Relaxed structures: P6/mmm LaZn5(11-21) on Fm-3m ZrN(100)

2 cells of LaZn5(11-21) on 9 of ZrN(100), with [11-2-6] along [011]; the film is strained by +3.7% and −2.5% in the plane and −0.5% along its normal. The learned potential PET-MAD placed the film on the substrate, for up to three pairs of terminations. DFT then relaxed up to 6 Å on each side of the interface, with the rest of the substrate held and the rest of the film rigid, and the same atoms of each slab alone.

The strained slab of P6/mmm LaZn5(11-21) alone (12 La and 60 Zn atoms), relaxed in r2SCAN+rVV10:
72
Lattice="9.716 0 0 0 9.716 0 0 0 25.6" pbc="T T F"
Zn 3.939 3.569 6.813
Zn 8.797 8.427 6.813
Zn 6.939 0.349 7.438
Zn 2.081 1.932 7.438
La 7.067 3.57 7.433
Zn 2.081 5.207 7.438
Zn 6.939 6.79 7.438
La 2.21 8.428 7.433
Zn 9.466 1.043 7.5
Zn 4.607 1.238 7.5
Zn 4.607 5.901 7.5
Zn 9.465 6.096 7.5
Zn 0.381 3.57 8.479
Zn 5.239 8.428 8.479
Zn 3.552 0.367 9.711
Zn 1.109 1.049 9.741
Zn 5.968 1.233 9.742
Zn 8.41 1.915 9.71
Zn 8.41 5.225 9.711
Zn 5.967 5.907 9.741
Zn 1.11 6.091 9.742
Zn 3.552 6.773 9.71
La 3.49 3.57 9.836
La 8.348 8.428 9.836
Zn 6.712 3.57 10.854
Zn 1.854 8.428 10.853
Zn 0.113 0.361 12.004
Zn 2.538 1.145 12.002
Zn 7.4 1.14 12.002
Zn 4.969 1.918 12.002
La 0.111 3.57 12
Zn 4.971 5.219 12.004
Zn 2.542 5.998 12.002
Zn 7.396 6.003 12.002
Zn 0.111 6.776 12.002
La 4.969 8.428 12
Zn 3.254 3.57 13.131
Zn 8.112 8.428 13.131
Zn 6.395 0.362 14.232
Zn 3.957 1.143 14.229
Zn 8.813 1.15 14.224
Zn 1.535 1.912 14.235
La 6.367 3.569 14.225
Zn 1.537 5.22 14.232
Zn 3.955 6.008 14.224
Zn 8.815 6.001 14.229
Zn 6.393 6.77 14.235
La 1.509 8.427 14.225
Zn 9.541 3.57 15.352
Zn 4.684 8.428 15.352
Zn 2.945 0.318 16.444
Zn 7.801 1.958 16.446
Zn 7.803 5.176 16.444
Zn 2.943 6.816 16.446
Zn 5.365 1.11 16.462
Zn 0.506 1.169 16.459
La 2.977 3.57 16.476
Zn 0.507 5.968 16.462
Zn 5.364 6.027 16.459
La 7.835 8.428 16.476
Zn 6.076 3.569 17.688
Zn 1.218 8.427 17.688
Zn 6.792 1.095 18.662
Zn 1.933 1.177 18.663
La 9.276 3.567 18.696
Zn 1.934 5.953 18.662
Zn 6.791 6.035 18.663
La 4.418 8.425 18.696
Zn 9.214 0.341 18.778
Zn 4.36 1.933 18.78
Zn 4.356 5.199 18.778
Zn 9.218 6.791 18.78

The interface (12 La, 54 N, 60 Zn and 54 Zr atoms), relaxed in r2SCAN+rVV10:
180
Lattice="9.716 0 0 0 9.716 0 0 0 40.32" pbc="T T F"
N 0.004 0.001 7.122
N 3.243 0.001 7.122
N 6.482 0.001 7.122
N 0.004 3.24 7.122
N 3.243 3.24 7.122
N 6.482 3.24 7.122
N 0.004 6.478 7.122
N 3.243 6.478 7.122
N 6.482 6.478 7.122
Zr 1.621 1.62 7.326
Zr 4.859 1.62 7.326
Zr 8.098 1.62 7.326
Zr 1.621 4.858 7.326
Zr 4.859 4.858 7.326
Zr 8.098 4.858 7.326
Zr 1.621 8.097 7.326
Zr 4.859 8.097 7.326
Zr 8.098 8.097 7.326
N 1.621 1.619 9.477
N 4.86 1.619 9.477
N 8.099 1.619 9.477
Zr 0 3.237 9.51
Zr 3.238 3.237 9.51
Zr 6.477 3.237 9.51
N 1.621 4.857 9.477
N 4.86 4.857 9.477
N 8.099 4.857 9.477
Zr 0 6.476 9.51
Zr 3.238 6.476 9.51
Zr 6.477 6.476 9.51
N 1.621 8.096 9.477
N 4.86 8.096 9.477
N 8.099 8.096 9.477
Zr 0 9.715 9.51
Zr 3.238 9.715 9.51
Zr 6.477 9.715 9.51
N 0 0 11.787
N 3.239 0 11.787
N 6.477 0 11.787
Zr 1.619 1.619 11.787
Zr 4.858 1.619 11.787
Zr 8.097 1.619 11.787
N 0 3.239 11.787
N 3.239 3.239 11.787
N 6.477 3.239 11.787
Zr 1.619 4.858 11.787
Zr 4.858 4.858 11.787
Zr 8.097 4.858 11.787
N 0 6.477 11.787
N 3.239 6.477 11.787
N 6.477 6.477 11.787
Zr 1.619 8.097 11.787
Zr 4.858 8.097 11.787
Zr 8.097 8.097 11.787
Zr 0 0 14.077
Zr 3.239 0 14.077
Zr 6.477 0 14.077
N 1.619 1.619 14.077
N 4.858 1.619 14.077
N 8.097 1.619 14.077
Zr 0 3.239 14.077
Zr 3.239 3.239 14.077
Zr 6.477 3.239 14.077
N 1.619 4.858 14.077
N 4.858 4.858 14.077
N 8.097 4.858 14.077
Zr 0 6.477 14.077
Zr 3.239 6.477 14.077
Zr 6.477 6.477 14.077
N 1.619 8.097 14.077
N 4.858 8.097 14.077
N 8.097 8.097 14.077
Zr 1.644 1.627 16.329
Zr 4.849 1.593 16.336
Zr 8.093 1.618 16.303
Zr 8.105 4.862 16.322
Zr 8.095 8.082 16.334
N 0.007 3.237 16.417
N 3.252 3.237 16.436
N 6.468 3.238 16.396
Zr 1.63 4.862 16.356
Zr 4.846 4.862 16.388
N 0.008 6.482 16.425
N 6.477 6.467 16.417
Zr 1.643 8.09 16.386
Zr 4.854 8.084 16.358
N 0.011 9.713 16.382
N 6.479 9.703 16.413
N 3.242 6.474 16.461
N 3.238 9.705 16.46
N 1.62 1.634 18.521
N 4.896 1.574 18.51
N 8.089 1.614 18.547
N 8.121 4.819 18.531
Zr 9.703 0.075 18.552
Zr 6.518 3.186 18.579
N 1.609 4.845 18.62
Zr 9.662 6.459 18.646
N 4.859 8.104 18.628
N 8.117 8.133 18.573
Zr 3.23 3.178 18.696
Zr 9.684 3.236 18.696
N 4.887 4.799 18.716
Zr 6.536 6.459 18.678
N 1.581 8.142 18.707
Zr 6.51 9.681 18.685
Zr 3.262 0.025 18.762
Zr 3.247 6.49 18.794
Zn 1.518 4.826 20.736
Zn 5.269 7.821 20.87
Zn 8.014 1.689 20.95
Zn 5.57 1.036 21.27
Zn 3.163 1.761 21.358
Zn 0.714 2.224 21.394
La 5.267 4.443 21.396
Zn 7.861 6.514 21.351
La 0.788 8.53 21.392
Zn 3.144 6.583 21.622
Zn 8.73 4.101 22.077
Zn 3.786 9.063 22.475
Zn 6.965 2.543 23.394
Zn 2.028 0.909 23.486
Zn 9.391 6.536 23.532
La 6.966 8.953 23.468
Zn 9.328 1.631 23.598
Zn 4.533 1.76 23.561
La 2.064 4.136 23.649
Zn 7.036 5.673 23.606
Zn 4.646 6.635 23.636
Zn 2.14 7.305 23.772
Zn 5.263 4.095 24.734
Zn 0.371 8.982 24.702
Zn 8.371 0.861 25.825
Zn 5.971 1.644 25.783
Zn 1.11 1.67 25.823
Zn 3.546 2.438 25.832
La 8.41 4.051 25.842
Zn 5.986 6.5 25.841
Zn 8.373 7.29 25.812
Zn 3.532 5.824 25.853
Zn 1.071 6.514 25.866
La 3.551 9.018 25.862
Zn 1.8 4.1 26.955
Zn 6.658 8.958 26.955
Zn 4.949 0.892 28.088
Zn 2.52 1.671 28.087
Zn 7.374 1.676 28.087
Zn 0.089 2.448 28.087
La 4.947 4.1 28.084
Zn 0.091 5.75 28.088
Zn 2.516 6.534 28.087
Zn 7.378 6.528 28.087
Zn 4.947 7.306 28.087
La 0.089 8.958 28.084
Zn 8.089 4.101 29.22
Zn 3.231 8.96 29.22
La 1.573 4.1 30.231
La 6.431 8.958 30.231
Zn 1.504 0.873 30.346
Zn 3.935 1.627 30.327
Zn 8.793 1.714 30.324
Zn 6.362 2.467 30.35
Zn 6.362 5.731 30.346
Zn 8.793 6.485 30.327
Zn 3.935 6.572 30.324
Zn 1.504 7.325 30.35
Zn 4.65 4.1 31.52
Zn 9.508 8.958 31.52
Zn 7.841 0.92 32.63
Zn 5.331 1.582 32.579
Zn 0.472 1.758 32.573
Zn 2.985 2.423 32.635
La 7.795 4.101 32.605
Zn 2.983 5.778 32.63
Zn 0.473 6.44 32.579
Zn 5.33 6.616 32.573
Zn 7.843 7.281 32.635
La 2.937 8.959 32.605
Zn 1.152 4.1 33.264
Zn 6.01 8.958 33.264

The strained slab of P6/mmm LaZn5(11-21) alone (12 La and 60 Zn atoms), relaxed in r2SCAN+rVV10:
72
Lattice="9.716 0 0 0 9.716 0 0 0 25.6" pbc="T T F"
Zn 5.564 0.774 6.756
Zn 0.706 2.523 6.757
Zn 0.707 5.633 6.757
Zn 5.565 7.381 6.757
Zn 3.118 1.625 6.899
Zn 7.975 1.673 6.9
La 5.508 4.078 6.885
Zn 3.117 6.532 6.9
Zn 7.976 6.482 6.899
La 0.65 8.935 6.885
Zn 8.665 4.079 7.838
Zn 3.807 8.935 7.839
Zn 2.135 0.817 9.127
Zn 9.429 1.597 9.089
Zn 4.571 1.703 9.088
Zn 6.993 2.483 9.127
La 2.134 4.079 9.107
Zn 6.993 5.675 9.127
Zn 4.571 6.456 9.09
Zn 9.428 6.56 9.09
Zn 2.135 7.34 9.127
La 6.992 8.937 9.107
Zn 5.257 4.079 10.227
Zn 0.399 8.937 10.227
Zn 8.424 0.895 11.368
Zn 5.995 1.626 11.352
Zn 1.137 1.675 11.352
Zn 3.566 2.407 11.367
La 8.454 4.08 11.375
Zn 3.566 5.753 11.368
Zn 1.137 6.484 11.351
Zn 5.995 6.533 11.352
Zn 8.424 7.265 11.368
La 3.596 8.938 11.375
Zn 1.829 4.08 12.483
Zn 6.687 8.938 12.483
Zn 4.979 0.872 13.616
Zn 2.549 1.65 13.614
Zn 7.403 1.655 13.614
Zn 0.118 2.428 13.614
La 4.977 4.08 13.612
Zn 0.121 5.729 13.616
Zn 2.545 6.513 13.614
Zn 7.407 6.508 13.614
Zn 4.976 7.286 13.614
La 0.119 8.938 13.612
Zn 8.118 4.081 14.747
Zn 3.26 8.939 14.747
La 1.603 4.08 15.758
La 6.461 8.938 15.758
Zn 1.534 0.853 15.874
Zn 3.964 1.607 15.854
Zn 8.822 1.694 15.851
Zn 6.391 2.447 15.877
Zn 6.392 5.711 15.874
Zn 8.822 6.465 15.854
Zn 3.964 6.552 15.851
Zn 1.533 7.305 15.877
Zn 4.679 4.08 17.047
Zn 9.537 8.938 17.047
Zn 5.36 1.562 18.106
Zn 0.502 1.738 18.101
La 7.824 4.081 18.132
Zn 0.502 6.42 18.106
Zn 5.36 6.596 18.101
La 2.966 8.939 18.132
Zn 7.871 0.899 18.157
Zn 3.014 2.402 18.162
Zn 3.013 5.757 18.157
Zn 7.872 7.26 18.162
Zn 1.181 4.079 18.791
Zn 6.04 8.937 18.791
